Relaxed structures from a DFT study of NH2 adsorbed on Ni-terminated δ-Ni2Si(100) (axes b < a < c)

They can include metastable forms and reference structures, such as a clean host or a free molecule. Learned potentials proposed many of the starting structures, and made any amorphous part.

A slab (H2NNi48Si24), relaxed in rev-vdW-DF2 with the first 32 atoms held:
75
Lattice="10.2355 0 0 -0.551 10.2207 0 0 0 22.5" pbc="T T F"
Ni 0.311 1.679 6
Ni 7.85 4.234 6
Ni 5.154 6.789 6
Ni 2.457 9.344 6
Ni 4.737 0.949 6.646
Ni 2.041 3.504 6.646
Ni 9.58 6.059 6.646
Ni 6.883 8.614 6.646
Si 9.008 0.055 6.872
Si 6.311 2.61 6.872
Si 3.615 5.165 6.872
Si 0.918 7.72 6.872
Si 2.542 1.332 7.232
Si -0.155 3.887 7.232
Si 7.384 6.443 7.232
Si 4.687 8.998 7.232
Ni 8.507 2.226 7.459
Ni 5.81 4.782 7.459
Ni 3.114 7.337 7.459
Ni 0.417 9.892 7.459
Ni 6.777 0.401 8.104
Ni 4.081 2.956 8.104
Ni 1.384 5.511 8.104
Ni 8.923 8.067 8.104
Ni 0.762 2.154 8.508
Ni 8.3 4.709 8.508
Ni 5.604 7.264 8.508
Ni 2.907 9.819 8.508
Ni 9.268 0.329 9.154
Ni 6.571 2.884 9.154
Ni 3.874 5.439 9.154
Ni 1.178 7.994 9.154
Si 4.995 1.221 9.325
Si 2.299 3.776 9.325
Si 9.836 6.335 9.348
Si 7.145 8.885 9.348
Si 8.742 2.457 9.791
Si 6.035 5.019 9.789
Si 3.332 7.584 9.791
Si 0.638 10.125 9.781
Ni 2.781 1.584 9.925
Ni 0.076 4.135 9.913
Ni 7.609 6.68 9.926
Ni 4.922 9.242 9.913
Ni 7.19 0.838 10.534
Ni 1.798 5.947 10.534
Ni 9.318 8.483 10.522
Ni 4.502 3.4 10.556
Ni 7.883 4.253 11.047
Ni 5.17 6.823 11.047
Ni 0.382 1.72 11.07
Ni 2.494 9.417 11.07
Ni 4.704 0.963 11.551
Ni 2.057 3.472 11.551
Ni 9.549 6.014 11.576
Ni 6.839 8.582 11.576
Ni 8.498 2.177 12.214
Si 6.269 2.547 12.22
Si -0.147 3.85 12.237
Ni 5.777 4.746 12.221
Si 3.554 5.12 12.22
Si 7.351 6.408 12.25
Ni 3.064 7.325 12.214
Si 4.65 9.003 12.237
Ni 0.339 9.81 12.176
Si 2.467 1.254 12.261
Si 0.825 7.617 12.299
Si 8.359 10.177 12.299
Ni 6.718 0.372 12.889
Ni 1.359 5.451 12.889
Ni 8.86 8 12.898
Ni 4.078 2.953 12.977
N 2.9 1.711 13.984
H 3.376 0.994 14.538
H 2.159 2.15 14.537

A slab (H2NNi48Si24), relaxed in rev-vdW-DF2 with the first 32 atoms held:
75
Lattice="10.2355 0 0 -0.551 10.2207 0 0 0 22.5" pbc="T T F"
Ni 0.311 1.679 6
Ni 7.85 4.234 6
Ni 5.154 6.789 6
Ni 2.457 9.344 6
Ni 4.737 0.949 6.646
Ni 2.041 3.504 6.646
Ni 9.58 6.059 6.646
Ni 6.883 8.614 6.646
Si 9.008 0.055 6.872
Si 6.311 2.61 6.872
Si 3.615 5.165 6.872
Si 0.918 7.72 6.872
Si 2.542 1.332 7.232
Si -0.155 3.887 7.232
Si 7.384 6.443 7.232
Si 4.687 8.998 7.232
Ni 8.507 2.226 7.459
Ni 5.81 4.782 7.459
Ni 3.114 7.337 7.459
Ni 0.417 9.892 7.459
Ni 6.777 0.401 8.104
Ni 4.081 2.956 8.104
Ni 1.384 5.511 8.104
Ni 8.923 8.067 8.104
Ni 0.762 2.154 8.508
Ni 8.3 4.709 8.508
Ni 5.604 7.264 8.508
Ni 2.907 9.819 8.508
Ni 9.268 0.329 9.154
Ni 6.571 2.884 9.154
Ni 3.874 5.439 9.154
Ni 1.178 7.994 9.154
Si 4.999 1.218 9.359
Si 2.3 3.78 9.353
Si 9.842 6.334 9.353
Si 7.137 8.89 9.358
Si 8.738 2.471 9.787
Si 6.03 5.025 9.789
Si 3.337 7.572 9.793
Si 0.648 10.124 9.789
Ni 2.776 1.58 9.925
Ni 0.082 4.138 9.929
Ni 7.619 6.69 9.925
Ni 4.917 9.24 9.955
Ni 7.195 0.843 10.521
Ni 4.503 3.377 10.536
Ni 9.32 8.511 10.536
Ni 1.824 5.975 10.567
Ni 0.345 1.688 11.046
Ni 7.858 4.269 11.045
Ni 5.195 6.864 11.013
Ni 2.529 9.39 11.013
Ni 4.725 0.928 11.608
Ni 1.998 3.447 11.579
Ni 9.525 6.015 11.579
Ni 6.863 8.602 11.607
Ni 8.483 2.201 12.194
Ni 5.744 4.785 12.2
Si 3.503 5.062 12.25
Ni 0.424 9.826 12.201
Si 2.536 1.29 12.262
Si 6.245 2.587 12.3
Si -0.189 3.852 12.258
Si 7.341 6.436 12.263
Ni 3.047 7.267 12.268
Si 0.82 7.603 12.253
Si 4.731 9.043 12.33
Si 8.438 10.209 12.299
Ni 6.814 0.44 12.88
Ni 4.032 2.919 12.906
Ni 1.301 5.423 12.919
Ni 8.888 8.017 12.907
N 3.967 8.241 13.762
H 4.563 7.648 14.346
H 3.341 8.808 14.341

A slab (H2NNi48Si24), relaxed in rev-vdW-DF2 with the first 32 atoms held:
75
Lattice="10.2355 0 0 -0.551 10.2207 0 0 0 22.5" pbc="T T F"
Ni 0.311 1.679 6
Ni 7.85 4.234 6
Ni 5.154 6.789 6
Ni 2.457 9.344 6
Ni 4.737 0.949 6.646
Ni 2.041 3.504 6.646
Ni 9.58 6.059 6.646
Ni 6.883 8.614 6.646
Si 9.008 0.055 6.872
Si 6.311 2.61 6.872
Si 3.615 5.165 6.872
Si 0.918 7.72 6.872
Si 2.542 1.332 7.232
Si -0.155 3.887 7.232
Si 7.384 6.443 7.232
Si 4.687 8.998 7.232
Ni 8.507 2.226 7.459
Ni 5.81 4.782 7.459
Ni 3.114 7.337 7.459
Ni 0.417 9.892 7.459
Ni 6.777 0.401 8.104
Ni 4.081 2.956 8.104
Ni 1.384 5.511 8.104
Ni 8.923 8.067 8.104
Ni 0.762 2.154 8.508
Ni 8.3 4.709 8.508
Ni 5.604 7.264 8.508
Ni 2.907 9.819 8.508
Ni 9.268 0.329 9.154
Ni 6.571 2.884 9.154
Ni 3.874 5.439 9.154
Ni 1.178 7.994 9.154
Si 9.825 6.318 9.203
Si 4.999 1.225 9.355
Si 2.308 3.771 9.378
Si 7.135 8.896 9.378
Si 8.731 2.453 9.802
Si 6.024 5.018 9.801
Si 3.35 7.574 9.777
Si 0.641 10.141 9.777
Ni 2.78 1.582 9.939
Ni 0.08 4.123 9.896
Ni 7.607 6.69 9.895
Ni 4.924 9.249 9.939
Ni 7.196 0.829 10.543
Ni 4.486 3.397 10.543
Ni 1.847 5.902 10.568
Ni 9.288 8.55 10.569
Ni 0.384 1.739 11.026
Ni 5.209 6.864 11.027
Ni 2.528 9.418 11.037
Ni 7.839 4.221 11.098
Ni 9.544 6.022 11.366
Ni 4.744 0.956 11.588
Ni 1.972 3.534 11.64
Ni 6.916 8.547 11.64
Si 0.938 7.741 11.791
Ni 8.519 2.121 12.228
Si 10.015 3.882 12.216
Ni 5.705 4.787 12.229
Si 7.382 6.376 12.215
Ni 3.121 7.322 12.219
Ni 0.401 9.899 12.217
Si 2.542 1.347 12.271
Si 6.279 2.575 12.292
Si 4.702 8.999 12.271
Si 3.433 5.102 12.4
Si 8.403 10.089 12.403
Ni 6.757 0.372 12.912
Ni 4.052 2.935 12.912
Ni 1.095 5.686 12.983
Ni 9.112 7.787 12.983
N -0.057 6.692 14.239
H 9.612 6.093 14.845
H 0.516 7.299 14.832
